Relaxed surfaces of Zr8N5 (R-3m)

Miller indices refer to the conventional cell with roughly a = 6.5 Å, c = 15.9 Å. A slab's termination, or an adsorbate's site, needn't be the most stable one. Unless it was free, the lattice is the bulk crystal's, which may come from another functional.

A (01-12) slab (15 N and 24 Zr atoms), relaxed in r2SCAN with the first 13 atoms held:
39
Lattice="6.4939 0 0 0 6.5118 0 0 0 26.5834" pbc="T T F"
Zr 0.072 0 12.15
Zr 0.106 3.256 12.098
Zr 3.195 0 12.21
N 1.65 1.628 12.154
Zr 3.229 3.256 12.159
N 1.65 4.884 12.154
Zr 1.685 1.608 14.421
Zr 1.685 4.903 14.421
N 0.036 0 14.453
N 3.283 0 14.453
Zr 4.881 1.608 14.485
N 3.283 3.256 14.453
Zr 4.881 4.903 14.485
Zr 3.419 0 7.545
N 4.902 1.634 7.451
N 4.902 4.878 7.451
Zr 6.469 0 7.678
Zr 3.357 3.256 7.673
Zr 6.408 3.256 7.657
Zr 4.901 1.623 9.83
Zr 4.901 4.888 9.83
N 0.032 0 9.867
Zr 1.636 1.64 9.881
N 0.024 3.256 9.854
N 3.264 3.256 9.867
Zr 1.636 4.872 9.881
Zr 3.357 0 16.732
Zr 6.489 0 16.734
Zr 3.323 3.256 16.717
N 4.917 1.637 16.755
Zr 0.007 3.256 16.789
N 4.917 4.875 16.755
Zr 1.612 1.686 18.971
Zr 4.975 1.677 18.951
Zr 1.612 4.826 18.971
Zr 4.975 4.835 18.951
N 0.039 0 19.134
N 0.026 3.256 19.136
N 3.289 3.256 19.126

A (0001) slab (10 N and 16 Zr atoms), relaxed in r2SCAN with the first 13 atoms held:
26
Lattice="6.5118 0 0 -3.2559 5.6394 0 0 0 24.2266" pbc="T T F"
Zr 3.256 1.88 10.011
Zr 0 1.857 10.069
Zr -1.647 4.711 10.069
Zr 1.647 4.711 10.069
N 0 0 11.432
Zr 1.608 0.929 12.795
Zr 4.903 0.929 12.795
Zr 3.256 3.782 12.795
Zr 0 3.76 12.852
N 0 1.88 14.079
N 3.256 1.88 14.079
N -1.628 4.699 14.079
N 1.628 4.699 14.079
Zr 0 0 7.553
Zr -1.621 2.824 7.55
Zr 1.621 2.824 7.55
Zr 0 5.631 7.55
N 1.614 0.932 8.778
N 4.898 0.932 8.778
N 0 3.76 8.781
N 3.256 3.776 8.778
Zr 0 0 15.254
Zr -1.571 2.852 15.438
Zr 1.571 2.852 15.438
Zr 0 5.574 15.438
N 0 3.76 16.448

A (01-15) slab (20 N and 32 Zr atoms), relaxed in r2SCAN with the first 21 atoms held:
52
Lattice="6.5118 0 0 3.2559 10.7878 0 0 0 26.7404" pbc="T T F"
Zr 6.512 3.824 11.544
Zr 3.256 3.832 11.605
Zr 4.903 9.275 11.669
Zr 8.12 9.275 11.669
N 3.256 10.734 12.321
N 6.512 10.734 12.321
Zr 1.647 1.405 12.973
Zr 4.864 1.405 12.973
Zr 6.512 6.848 13.036
Zr 3.256 6.856 13.097
N 3.256 2.883 13.705
N 4.884 8.277 13.705
N 8.14 8.277 13.705
Zr 6.512 9.698 14.312
Zr 1.647 4.361 14.436
Zr 4.864 4.361 14.436
Zr 3.256 9.707 14.373
N 3.256 5.821 15.089
N 6.512 5.821 15.089
Zr 4.864 7.28 15.741
Zr 8.159 7.28 15.741
Zr 3.256 5.957 7.681
Zr 6.512 5.971 7.695
N 4.878 7.455 8.129
N 8.146 7.455 8.129
Zr 3.256 8.763 8.805
Zr 1.638 3.468 8.912
Zr 4.874 3.468 8.912
Zr 6.512 8.712 8.965
N 3.256 4.855 9.556
N 6.512 4.869 9.56
Zr 4.886 6.352 10.244
Zr 8.138 6.352 10.244
Zr 6.512 0.917 10.333
Zr 3.256 0.966 10.306
N 1.636 2.372 10.888
N 4.875 2.372 10.888
N 6.512 7.806 10.967
Zr 3.256 1.912 15.751
Zr 6.512 1.867 15.766
N 1.604 3.36 16.474
N 4.908 3.36 16.474
N 3.256 8.731 16.526
Zr 3.256 4.749 17.039
Zr 4.823 10.262 17.118
Zr 8.201 10.262 17.118
Zr 6.512 4.769 17.24
N 3.256 0.744 17.859
N 6.512 0.795 17.906
Zr 1.557 2.31 18.38
Zr 4.955 2.31 18.38
N 6.512 3.568 18.963
